Relaxed structures: P-3m1 SrMg2Sb2(0001) on R-3m Bi2Se3(0001)

3 cells of SrMg2Sb2(0001) on 4 of Bi2Se3(0001), with [01-10] along [1-210]; the film is strained by +1.6% and +1.6% in the plane and −0.9% along its normal. The learned potential PET-MAD placed the film on the substrate, for up to three pairs of terminations. DFT then relaxed up to 6 Å on each side of the interface, with the rest of the substrate held and the rest of the film rigid, and the same atoms of each slab alone.

The interface (24 Bi, 18 Mg, 18 Sb, 36 Se and 9 Sr atoms), relaxed in r2SCAN+rVV10:
105
Lattice="8.2951 0 0 -4.1476 7.1838 0 0 0 64" pbc="T T F"
Se 0.008 0.007 7.074
Se 4.156 0.007 7.074
Se -2.066 3.599 7.074
Se 2.082 3.599 7.074
Bi 2.08 1.204 8.613
Bi 6.228 1.204 8.613
Bi 0.006 4.795 8.613
Bi 4.154 4.795 8.613
Se 0.005 2.398 10.55
Se 4.153 2.398 10.55
Se -2.069 5.99 10.55
Se 2.079 5.99 10.55
Bi 0 0 12.469
Bi 4.148 0 12.469
Bi -2.074 3.592 12.469
Bi 2.074 3.592 12.469
Se 2.074 1.197 14.028
Se 6.221 1.197 14.028
Se 0 4.789 14.028
Se 4.148 4.789 14.028
Se 0 2.395 16.774
Se 4.148 2.395 16.774
Se -2.074 5.986 16.774
Se 2.074 5.986 16.774
Bi 0 0 18.333
Bi 4.148 0 18.333
Bi -2.074 3.592 18.333
Bi 2.074 3.592 18.333
Se 2.074 1.197 20.268
Se 6.221 1.197 20.268
Se 0 4.789 20.268
Se 4.148 4.789 20.268
Bi 0 2.395 22.204
Bi 4.148 2.395 22.204
Bi -2.074 5.986 22.204
Bi 2.074 5.986 22.204
Se 0 0 23.763
Se 4.148 0 23.763
Se -2.074 3.592 23.763
Se 2.074 3.592 23.763
Se 2.074 1.197 26.509
Se 6.221 1.197 26.509
Se 0 4.789 26.509
Se 4.148 4.789 26.509
Bi 0 2.395 28.068
Bi 4.148 2.395 28.068
Bi -2.074 5.986 28.068
Bi 2.074 5.986 28.068
Se -2.048 3.553 30.023
Se 2.093 3.64 30.026
Se -0.054 7.176 30.028
Se 4.143 7.183 30.002
Bi 2.117 1.163 31.905
Bi 6.217 1.256 31.908
Bi 4.082 4.774 31.911
Bi -0.013 4.789 31.975
Se -0.088 2.393 33.543
Se 4.135 2.396 33.498
Se 2.099 5.927 33.542
Se -2.047 6.059 33.548
Mg -1.356 2.404 36.085
Mg 2.741 4.814 36.087
Mg -1.388 7.168 36.086
Sb 5.519 0.038 36.85
Sb 1.415 2.398 36.847
Sb 5.509 4.769 36.837
Sr 0 0.007 38.843
Sr -0.001 4.797 38.837
Sr 4.147 2.402 38.868
Sb 2.765 0.008 40.844
Sb -1.383 2.403 40.844
Sb 2.765 4.797 40.844
Mg 5.53 0.008 41.719
Mg 1.382 2.402 41.719
Mg -2.765 4.797 41.719
Mg 2.763 0.006 43.736
Mg -1.384 2.401 43.736
Mg 2.763 4.795 43.736
Sb 5.529 0.008 44.612
Sb 1.381 2.402 44.612
Sb -2.766 4.797 44.612
Sr 0 0.007 46.604
Sr 4.147 2.402 46.604
Sr -0.001 4.796 46.604
Sb 2.765 0.008 48.593
Sb -1.383 2.403 48.593
Sb 2.765 4.797 48.593
Mg 5.53 0.008 49.469
Mg 1.382 2.402 49.469
Mg -2.765 4.797 49.469
Mg 2.763 0.006 51.486
Mg -1.384 2.401 51.486
Mg 2.763 4.795 51.486
Sb 5.529 0.008 52.362
Sb 1.381 2.402 52.362
Sb -2.766 4.797 52.362
Sr 0 0.009 54.326
Sr 4.148 2.404 54.326
Sr 0 4.798 54.326
Sb 2.76 0.008 56.409
Sb -1.388 2.403 56.409
Sb 2.76 4.797 56.409
Mg 5.523 0.009 56.924
Mg 1.376 2.404 56.924
Mg 5.523 4.798 56.924

The strained slab of P-3m1 SrMg2Sb2(0001) alone (18 Mg, 18 Sb and 9 Sr atoms), relaxed in r2SCAN+rVV10:
45
Lattice="8.2951 0 0 -4.1476 7.1838 0 0 0 34.56" pbc="T T F"
Mg 2.757 0.007 6.96
Mg 6.904 2.401 6.96
Mg 2.757 4.796 6.96
Sb 5.523 0.004 7.47
Sb 1.375 2.399 7.472
Sb 5.523 4.794 7.472
Sr 8.29 0.001 9.555
Sr 4.141 2.396 9.556
Sr -0.007 4.79 9.554
Sb 2.757 0.004 11.52
Sb 6.905 2.399 11.52
Sb 2.757 4.794 11.52
Mg 5.522 0.004 12.395
Mg 1.375 2.399 12.395
Mg 5.522 4.793 12.395
Mg 2.756 0.002 14.412
Mg 6.903 2.397 14.412
Mg 2.756 4.792 14.412
Sb 5.521 0.004 15.289
Sb 1.374 2.398 15.289
Sb 5.521 4.793 15.289
Sr 8.287 0.003 17.28
Sr 4.139 2.398 17.28
Sr -0.008 4.793 17.28
Sb 2.757 0.004 19.27
Sb 6.905 2.399 19.27
Sb 2.757 4.794 19.27
Mg 5.522 0.004 20.145
Mg 1.375 2.399 20.145
Mg 5.522 4.793 20.145
Mg 2.756 0.002 22.162
Mg 6.903 2.397 22.162
Mg 2.756 4.792 22.162
Sb 5.521 0.004 23.038
Sb 1.374 2.398 23.038
Sb 5.521 4.793 23.038
Sr 8.287 0.005 25.002
Sr 4.14 2.4 25.002
Sr -0.008 4.795 25.002
Sb 2.752 0.004 27.085
Sb 6.9 2.399 27.085
Sb 2.752 4.793 27.085
Mg 5.516 0.005 27.6
Mg 1.368 2.4 27.6
Mg 5.516 4.795 27.6
